Relaxed structures from a DFT study of AlI adsorbed on Mo(110)

They can include metastable forms and reference structures, such as a clean host or a free molecule. Learned potentials proposed many of the starting structures, and made any amorphous part.

A slab (AlIMo64), relaxed in rev-vdW-DF2 with the first 32 atoms held:
66
Lattice="10.9074 0 0 -3.6358 10.2836 0 0 0 25" pbc="T T F"
Mo 0 0 6
Mo 2.727 0 6
Mo 5.454 0 6
Mo 8.181 0 6
Mo -0.909 2.571 6
Mo 1.818 2.571 6
Mo 4.545 2.571 6
Mo 7.272 2.571 6
Mo -1.818 5.142 6
Mo 0.909 5.142 6
Mo 3.636 5.142 6
Mo 6.363 5.142 6
Mo -2.727 7.713 6
Mo 0 7.713 6
Mo 2.727 7.713 6
Mo 5.454 7.713 6
Mo 0.909 1.285 8.226
Mo 3.636 1.285 8.226
Mo 6.363 1.285 8.226
Mo 9.089 1.285 8.226
Mo 0 3.856 8.226
Mo 2.727 3.856 8.226
Mo 5.454 3.856 8.226
Mo 8.181 3.856 8.226
Mo -0.909 6.427 8.226
Mo 1.818 6.427 8.226
Mo 4.545 6.427 8.226
Mo 7.272 6.427 8.226
Mo -1.818 8.998 8.226
Mo 0.909 8.998 8.226
Mo 3.636 8.998 8.226
Mo 6.363 8.998 8.226
Mo 0.919 5.156 10.441
Mo 4.535 10.27 10.441
Mo 2.72 0.005 10.473
Mo 5.449 0.001 10.465
Mo -0.909 2.571 10.453
Mo 1.825 2.57 10.461
Mo 4.545 2.571 10.461
Mo 7.265 2.572 10.461
Mo -1.821 5.148 10.461
Mo 3.64 5.141 10.465
Mo 6.37 5.137 10.473
Mo -2.727 7.713 10.461
Mo -0.003 7.716 10.465
Mo 2.727 7.713 10.46
Mo 5.456 7.709 10.465
Mo -3.632 10.278 10.461
Mo 3.63 1.285 12.604
Mo 6.349 1.302 12.609
Mo 9.064 1.25 12.581
Mo 2.742 3.84 12.61
Mo 0.025 3.892 12.581
Mo 5.459 3.857 12.604
Mo -0.929 6.435 12.61
Mo 1.814 6.422 12.592
Mo 4.533 6.436 12.605
Mo 7.273 6.422 12.604
Mo -1.82 9.004 12.604
Mo 0.922 8.989 12.605
Mo 3.639 9.004 12.592
Mo 6.383 8.99 12.61
Mo 0.893 1.297 12.657
Mo 8.199 3.844 12.657
Al -0.904 2.569 14.652
I 9.99 2.57 17.148

A slab (AlIMo64), relaxed in rev-vdW-DF2 with the first 32 atoms held:
66
Lattice="10.9074 0 0 -3.6358 10.2836 0 0 0 25" pbc="T T F"
Mo 0 0 6
Mo 2.727 0 6
Mo 5.454 0 6
Mo 8.181 0 6
Mo -0.909 2.571 6
Mo 1.818 2.571 6
Mo 4.545 2.571 6
Mo 7.272 2.571 6
Mo -1.818 5.142 6
Mo 0.909 5.142 6
Mo 3.636 5.142 6
Mo 6.363 5.142 6
Mo -2.727 7.713 6
Mo 0 7.713 6
Mo 2.727 7.713 6
Mo 5.454 7.713 6
Mo 0.909 1.285 8.226
Mo 3.636 1.285 8.226
Mo 6.363 1.285 8.226
Mo 9.089 1.285 8.226
Mo 0 3.856 8.226
Mo 2.727 3.856 8.226
Mo 5.454 3.856 8.226
Mo 8.181 3.856 8.226
Mo -0.909 6.427 8.226
Mo 1.818 6.427 8.226
Mo 4.545 6.427 8.226
Mo 7.272 6.427 8.226
Mo -1.818 8.998 8.226
Mo 0.909 8.998 8.226
Mo 3.636 8.998 8.226
Mo 6.363 8.998 8.226
Mo 1.835 2.583 10.441
Mo 2.715 7.699 10.444
Mo 5.443 7.697 10.441
Mo 2.722 0.004 10.464
Mo 8.195 0.006 10.473
Mo -0.899 2.57 10.47
Mo 4.55 2.565 10.46
Mo 7.28 2.569 10.47
Mo -1.819 5.144 10.462
Mo 0.904 5.142 10.469
Mo 3.64 5.136 10.466
Mo 6.362 5.146 10.457
Mo -0.009 7.721 10.47
Mo 8.176 7.72 10.472
Mo 1.81 10.278 10.455
Mo 7.268 10.281 10.47
Mo 0.945 1.296 12.6
Mo 3.653 1.29 12.606
Mo 6.344 1.341 12.636
Mo 0.001 3.875 12.596
Mo 2.722 3.861 12.598
Mo 5.453 3.878 12.611
Mo 8.179 3.882 12.604
Mo -0.911 6.434 12.617
Mo 1.823 6.423 12.587
Mo 4.561 6.396 12.616
Mo 7.272 6.436 12.602
Mo 3.614 8.914 12.574
Mo -1.768 8.969 12.626
Mo 0.894 9.021 12.616
Mo 6.362 8.975 12.648
Mo 9.075 1.347 12.666
Al 7.633 0.054 14.664
I 10.645 0.288 14.961
